Relaxed crystal structures

Ge5SbTe7 (Cm), relaxed in r2SCAN+rVV10:
{"group": "Cm", "cell": {"a": 13.986, "b": 4.126, "c": 25.34, "beta": 92.38}, "sites": [["Ge", "2a", 0, 0, 0], ["Ge", "2a", -0.0019, 0, 0.3467], ["Ge", "2a", 0.1555, 0, 0.7847], ["Ge", "2a", 0.1744, 0, 0.5656], ["Ge", "2a", 0.2779, 0, 0.2761], ["Ge", "2a", 0.2804, 0, 0.06], ["Ge", "2a", 0.4405, 0, 0.8441], ["Ge", "2a", 0.4612, 0, 0.497], ["Ge", "2a", 0.7227, 0, 0.4135], ["Ge", "2a", 0.7266, 0, 0.9187], ["Sb", "2a", 0.5396, 0, 0.1708], ["Sb", "2a", 0.889, 0, 0.6428], ["Te", "2a", 0.0838, 0, 0.4603], ["Te", "2a", 0.0984, 0, 0.8892], ["Te", "2a", 0.1897, 0, 0.1688], ["Te", "2a", 0.2535, 0, 0.6732], ["Te", "2a", 0.3516, 0, 0.3879], ["Te", "2a", 0.3769, 0, 0.962], ["Te", "2a", 0.5342, 0, 0.7499], ["Te", "2a", 0.5482, 0, 0.5994], ["Te", "2a", 0.6234, 0, 0.3157], ["Te", "2a", 0.6562, 0, 0.0259], ["Te", "2a", 0.8157, 0, 0.5344], ["Te", "2a", 0.8203, 0, 0.8127], ["Te", "2a", 0.9008, 0, 0.248], ["Te", "2a", 0.9265, 0, 0.1006]]}

Ge11Sb (P-4m2), relaxed in r2SCAN+rVV10:
{"group": "P-4m2", "cell": {"a": 4.044, "c": 17.533}, "sites": [["Sb", "1a", 0, 0, 0], ["Ge", "2g", 0, 0.5, 0.0992], ["Ge", "2f", 0.5, 0.5, 0.1786], ["Ge", "2g", 0.5, 0, 0.259], ["Ge", "2e", 0, 0, 0.3395], ["Ge", "2g", 0, 0.5, 0.4198], ["Ge", "1c", 0.5, 0.5, 0.5]]}

Ge28Sb3 (R3m), relaxed in r2SCAN+rVV10:
{"group": "R3m", "cell": {"a": 16.067, "c": 9.811}, "sites": [["Sb", "9b", 0.0712, -0.0712, -0.0717], ["Ge", "3a", 0, 0, 0.2136], ["Ge", "9b", -0.0803, 0.0803, 0.325], ["Ge", "9b", 0.0831, -0.0831, -0.3413], ["Ge", "18c", -0.2526, 0.0011, -0.0014], ["Ge", "9b", 0.1669, -0.1669, 0.3281], ["Ge", "9b", -0.1668, 0.1668, -0.0874], ["Ge", "9b", -0.0831, 0.0831, -0.4241], ["Ge", "18c", -0.2482, -0.2488, 0.2477]]}

GeSb7 (Pm), relaxed in r2SCAN:
{"group": "Pm", "cell": {"a": 14.626, "b": 4.224, "c": 4.688, "beta": 122.16}, "sites": [["Ge", "1a", 0.0233, 0, 0.14], ["Sb", "1b", 0.2657, 0.5, 0.1251], ["Sb", "1a", 0.5168, 0, 0.1217], ["Sb", "1b", 0.7742, 0.5, 0.1425], ["Sb", "1a", 0.8024, 0, 0.7792], ["Sb", "1b", 0.0348, 0.5, 0.7847], ["Sb", "1a", 0.2796, 0, 0.7299], ["Sb", "1b", 0.5386, 0.5, 0.7421]]}

Ge40Sb7 (P31m), relaxed in r2SCAN+rVV10:
{"group": "P31m", "cell": {"a": 6.982, "c": 26.865}, "sites": [["Ge", "1a", 0, 0, 0], ["Ge", "1a", 0, 0, 0.0913], ["Ge", "1a", 0, 0, 0.4673], ["Ge", "2b", "1/3", "2/3", 0.0003], ["Ge", "2b", "1/3", "2/3", 0.0916], ["Ge", "2b", "1/3", "2/3", 0.3686], ["Ge", "2b", "1/3", "2/3", 0.4602], ["Ge", "2b", "1/3", "2/3", 0.7126], ["Ge", "3c", 0.3306, 0, 0.8789], ["Ge", "3c", 0.3338, 0, 0.2426], ["Ge", "3c", 0.3338, 0, 0.9702], ["Ge", "3c", 0.3543, 0, 0.3337], ["Ge", "3c", 0.6605, 0, 0.4921], ["Ge", "3c", 0.6639, 0, 0.8485], ["Ge", "3c", 0.6672, 0, 0.1214], ["Ge", "3c", 0.6668, 0, 0.2128], ["Ge", "3c", 0.6667, 0, 0.5833], ["Sb", "1a", 0, 0, 0.3685], ["Sb", "3c", 0.3371, 0, 0.6303], ["Sb", "3c", 0.7171, 0, 0.751]]}

Ge9Sb2 (Pmma), relaxed in r2SCAN:
{"group": "Pmma", "cell": {"a": 4.045, "b": 8.182, "c": 16.989}, "sites": [["Ge", "2e", 0.25, 0, 0.0419], ["Sb", "4k", 0.25, 0.2887, 0.1117], ["Ge", "4k", 0.75, 0.2511, 0.2111], ["Ge", "2e", 0.75, 0, 0.2919], ["Ge", "2f", 0.75, 0.5, 0.294], ["Ge", "2e", 0.25, 0, 0.3751], ["Ge", "2f", 0.25, 0.5, 0.3769], ["Ge", "4k", 0.25, 0.2489, 0.4584]]}

Ge30Sb7 (P2/m), relaxed in r2SCAN+rVV10:
{"group": "P2/m", "cell": {"a": 8.035, "b": 8.09, "c": 28.343, "beta": 89.92}, "sites": [["Ge", "2m", 0.1245, 0, 0.0253], ["Ge", "2m", 0.6255, 0, 0.0246], ["Sb", "4o", 0.129, 0.2935, 0.0668], ["Sb", "4o", 0.6201, 0.2919, 0.0653], ["Ge", "4o", 0.3762, 0.2435, 0.1272], ["Ge", "4o", 0.8715, 0.2564, 0.124], ["Ge", "2m", 0.3356, 0, 0.1805], ["Sb", "2m", 0.9166, 0, 0.1809], ["Ge", "2n", 0.3774, 0.5, 0.1743], ["Ge", "2n", 0.8733, 0.5, 0.1757], ["Ge", "2m", 0.6116, 0, 0.2225], ["Ge", "2n", 0.1272, 0.5, 0.2239], ["Ge", "2n", 0.6234, 0.5, 0.2262], ["Sb", "4o", 0.1281, 0.2117, 0.2683], ["Ge", "4o", 0.6256, 0.2461, 0.2747], ["Ge", "4o", 0.3816, 0.2505, 0.3268], ["Ge", "4o", 0.8712, 0.2497, 0.3261], ["Ge", "2m", 0.3781, 0, 0.3761], ["Ge", "2m", 0.8731, 0, 0.3758], ["Ge", "2n", 0.3754, 0.5, 0.3761], ["Ge", "2n", 0.8751, 0.5, 0.3753], ["Ge", "2m", 0.1249, 0, 0.425], ["Ge", "2m", 0.6258, 0, 0.4265], ["Ge", "2n", 0.124, 0.5, 0.4254], ["Ge", "2n", 0.6261, 0.5, 0.4256], ["Ge", "4o", 0.1244, 0.2497, 0.4747], ["Ge", "4o", 0.6259, 0.2507, 0.4755]]}

Ge12Sb (C2/m), relaxed in r2SCAN+rVV10:
{"group": "C2/m", "cell": {"a": 13.187, "b": 4.032, "c": 24.399, "beta": 108.02}, "sites": [["Ge", "4i", 0.0972, 0, 0.0122], ["Ge", "4i", 0.8647, 0, 0.0797], ["Ge", "4i", 0.6356, 0, 0.16], ["Ge", "4i", 0.4019, 0, 0.2251], ["Ge", "4i", 0.1744, 0, 0.3102], ["Ge", "4i", 0.9368, 0, 0.3668], ["Ge", "4i", 0.6735, 0, 0.0672], ["Ge", "4i", 0.4408, 0, 0.1339], ["Ge", "4i", 0.2119, 0, 0.216], ["Ge", "4i", 0.9794, 0, 0.2779], ["Ge", "4i", 0.7499, 0, 0.3678], ["Sb", "4i", 0.5083, 0, 0.4354], ["Ge", "4i", 0.7221, 0, 0.4675]]}

Ge34Sb5 (P-1), relaxed in r2SCAN+rVV10:
{"group": "P-1", "cell": {"a": 6.952, "b": 8.057, "c": 35.015, "alpha": 85.4, "beta": 87.79, "gamma": 73.58}, "sites": [["Ge", "2i", 0.5165, 0.3653, 0.0202], ["Ge", "2i", 0.5152, 0.8697, 0.0216], ["Sb", "2i", 0.9049, 0.3147, 0.0356], ["Sb", "2i", 0.9022, 0.8119, 0.0383], ["Ge", "2i", -0.0052, 0.5222, 0.0826], ["Ge", "2i", -0.0043, 1.0307, 0.0816], ["Ge", "2i", 0.3649, 0.4215, 0.0858], ["Ge", "2i", 0.361, 0.9027, 0.0876], ["Ge", "2i", 0.4072, 0.6334, 0.131], ["Ge", "2i", 0.4353, 0.136, 0.1217], ["Ge", "2i", 0.7757, 0.553, 0.1397], ["Ge", "2i", 0.7885, 0.0563, 0.1401], ["Sb", "2i", 0.9444, 0.749, 0.1767], ["Ge", "2i", 0.8901, 0.2678, 0.1755], ["Ge", "2i", 0.2554, 0.1653, 0.1845], ["Sb", "2i", 0.3338, 0.8472, 0.2184], ["Sb", "2i", 0.3349, 0.4232, 0.218], ["Ge", "2i", 0.7104, 0.7905, 0.239], ["Ge", "2i", 0.7148, 0.2864, 0.2381], ["Ge", "2i", 0.7953, 1.0055, 0.2755], ["Ge", "2i", 0.797, 0.5044, 0.2749], ["Ge", "2i", 0.1575, 0.9092, 0.2868], ["Ge", "2i", 0.1589, 0.4067, 0.2868], ["Ge", "2i", 0.2469, 0.1236, 0.3233], ["Ge", "2i", 0.2449, 0.6242, 0.3232], ["Ge", "2i", 0.6072, 0.0304, 0.3362], ["Ge", "2i", 0.6067, 0.5299, 0.3356], ["Ge", "2i", 0.6945, 0.2465, 0.3724], ["Ge", "2i", 0.6951, 0.7451, 0.3721], ["Ge", "2i", 0.0567, 0.1503, 0.3842], ["Ge", "2i", 0.0572, 0.6501, 0.3843], ["Ge", "2i", 0.1448, 0.3659, 0.4207], ["Ge", "2i", 0.1446, 0.8661, 0.4207], ["Ge", "2i", 0.5065, 0.2715, 0.4333], ["Ge", "2i", 0.5066, 0.7713, 0.4331], ["Ge", "2i", 0.5941, 0.4872, 0.4696], ["Ge", "2i", 0.5942, 0.987, 0.4695], ["Ge", "2i", 0.9562, 0.3921, 0.4818], ["Ge", "2i", 0.9563, 0.8921, 0.4818]]}

Ge34Sb5 (P-1), relaxed in r2SCAN+rVV10:
{"group": "P-1", "cell": {"a": 6.92, "b": 8.028, "c": 35.374, "alpha": 90.05, "beta": 88.41, "gamma": 73.3}, "sites": [["Ge", "2i", 0.0663, 0.1397, 0.0331], ["Ge", "2i", 0.0707, 0.8257, 0.0327], ["Sb", "2i", 0.4521, 0.1338, 0.0379], ["Sb", "2i", 0.4582, 0.6402, 0.0367], ["Ge", "2i", 0.502, 0.3776, 0.084], ["Ge", "2i", 0.525, 0.8679, 0.0846], ["Ge", "2i", 0.8724, 0.2785, 0.0904], ["Ge", "2i", 0.8911, 0.7804, 0.0917], ["Ge", "2i", 0.9704, 0.504, 0.1266], ["Sb", "2i", 0.9292, 0.0213, 0.1398], ["Ge", "2i", 0.3247, 0.4104, 0.1453], ["Ge", "2i", 0.3336, 0.9287, 0.1451], ["Ge", "2i", 0.4099, 0.6491, 0.1782], ["Ge", "2i", 0.4643, 0.1377, 0.1809], ["Ge", "2i", 0.7749, 0.5523, 0.1877], ["Sb", "2i", 0.8464, 0.2454, 0.2218], ["Sb", "2i", 0.8505, 0.821, 0.2226], ["Ge", "2i", 0.2382, 0.1894, 0.2381], ["Ge", "2i", 0.2337, 0.6891, 0.2405], ["Ge", "2i", 0.3092, 0.9239, 0.2765], ["Ge", "2i", 0.3058, 0.4192, 0.2769], ["Ge", "2i", 0.6691, 0.8293, 0.2899], ["Ge", "2i", 0.668, 0.3335, 0.2894], ["Ge", "2i", 0.7547, 0.0608, 0.3252], ["Ge", "2i", 0.7567, 0.5592, 0.3257], ["Ge", "2i", 0.117, 0.9702, 0.3369], ["Ge", "2i", 0.1179, 0.4695, 0.3374], ["Ge", "2i", 0.2023, 0.1982, 0.3734], ["Ge", "2i", 0.2018, 0.6997, 0.3733], ["Ge", "2i", 0.564, 0.1082, 0.3856], ["Ge", "2i", 0.5631, 0.6085, 0.3857], ["Ge", "2i", 0.6488, 0.3373, 0.4217], ["Ge", "2i", 0.6491, 0.8374, 0.4217], ["Ge", "2i", 0.0109, 0.2469, 0.4337], ["Ge", "2i", 0.0111, 0.7469, 0.4337], ["Ge", "2i", 0.0957, 0.4759, 0.4698], ["Ge", "2i", 0.0956, 0.9761, 0.4698], ["Ge", "2i", 0.4575, 0.3854, 0.482], ["Ge", "2i", 0.4574, 0.8856, 0.4819]]}
